Relaxed surfaces of MnTi2O6 (P42/mnm)

Miller indices refer to the conventional cell with roughly a = 4.5 Å, c = 8.8 Å. A slab's termination, or an adsorbate's site, needn't be the most stable one. Unless it was free, the lattice is the bulk crystal's, which may come from another functional.

A (110) slab (12 Mn, 72 O and 24 Ti atoms), relaxed in r2SCAN+U with the first 36 atoms held:
108
Lattice="8.8165 0 0 0 12.8203 0 0 0 23.6863" pbc="T T F"
O 1.367 3.198 6.127
O 4.425 3.205 6.146
O 7.449 3.204 6.123
O 1.36 9.613 6.123
O 4.384 9.614 6.145
O 7.442 9.607 6.127
Mn 4.403 0.004 7.235
O 0.009 1.24 7.208
O 2.892 1.228 7.165
O 5.897 1.193 7.168
Ti 5.984 3.208 7.165
O 0.008 5.168 7.207
O 2.895 5.185 7.157
O 5.899 5.22 7.166
Mn 4.407 6.414 7.236
O 2.911 7.602 7.169
O 5.917 7.638 7.163
O 8.803 7.651 7.21
Ti 2.824 9.616 7.164
O 2.911 11.63 7.164
O 5.915 11.595 7.157
O 8.798 11.578 7.206
Ti 3.09 3.206 7.337
Mn 8.808 3.205 7.334
Mn 0 9.613 7.334
Ti 5.718 9.619 7.336
Ti 7.33 0.006 7.526
Ti 1.481 6.413 7.527
Ti 7.334 6.405 7.527
Ti 1.477 12.812 7.527
O 1.428 3.208 8.636
O 7.4 3.205 8.596
O 1.409 9.618 8.596
O 7.382 9.616 8.636
O 4.405 3.207 8.685
O 4.405 9.617 8.684
O 4.408 6.411 9.332
O 1.42 6.413 9.352
O 7.387 6.409 9.352
O 1.428 12.81 9.363
O 4.409 12.811 9.371
O 7.379 12.814 9.364
Ti 7.333 9.609 10.546
Ti 2.981 0.009 10.56
Ti 5.83 0.007 10.567
Mn 8.813 0.002 10.609
O 2.974 1.929 10.601
O 5.841 1.931 10.599
O 8.808 1.871 10.585
Ti 1.48 3.211 10.585
Mn 4.407 3.202 10.638
O 2.972 4.453 10.597
O 5.842 4.451 10.591
O 8.809 4.524 10.587
Ti 3.025 6.398 10.587
Ti 5.784 6.405 10.594
Mn 8.812 6.406 10.593
O 8.813 8.301 10.589
O 2.966 8.374 10.577
O 5.844 8.373 10.593
Ti 1.479 9.606 10.644
Mn 4.405 9.616 10.591
O 2.969 10.875 10.594
O 5.842 10.875 10.609
O 8.814 10.936 10.594
Ti 7.328 3.213 10.655
O 1.42 6.413 11.829
O 4.401 6.426 11.844
O 7.39 6.413 11.832
O 1.419 12.817 11.837
O 7.395 12.812 11.844
O 4.401 12.802 11.933
O 1.434 3.199 12.536
O 4.408 3.209 12.498
O 7.381 3.201 12.527
O 1.428 9.61 12.547
O 4.404 9.597 12.494
O 7.404 9.612 12.584
Ti 1.477 0.012 13.657
Ti 1.469 6.393 13.658
Ti 7.33 6.396 13.663
Mn 4.41 12.808 13.722
Ti 7.34 12.814 13.665
Ti 3.092 9.597 13.842
Mn 8.81 9.603 13.848
O 5.835 1.165 13.941
O 8.811 1.216 13.947
Mn 0.001 3.195 13.865
Mn 4.401 6.432 13.94
O 5.854 11.621 13.946
O 2.982 1.164 13.952
Ti 2.911 3.226 13.965
Ti 5.868 3.223 13.983
O 2.917 5.23 14.004
O 5.888 5.222 13.995
O 8.812 5.176 13.975
O 2.884 7.645 14.031
O 5.905 7.616 14.018
O 0.006 7.661 13.976
Ti 5.98 9.595 14.014
O 0.02 11.576 13.967
O 2.944 11.602 13.955
O 1.41 3.159 15.002
O 4.397 3.203 15.047
O 7.392 3.157 14.991
O 4.424 9.62 15.036
O 1.371 9.634 15.053
O 7.444 9.645 15.056
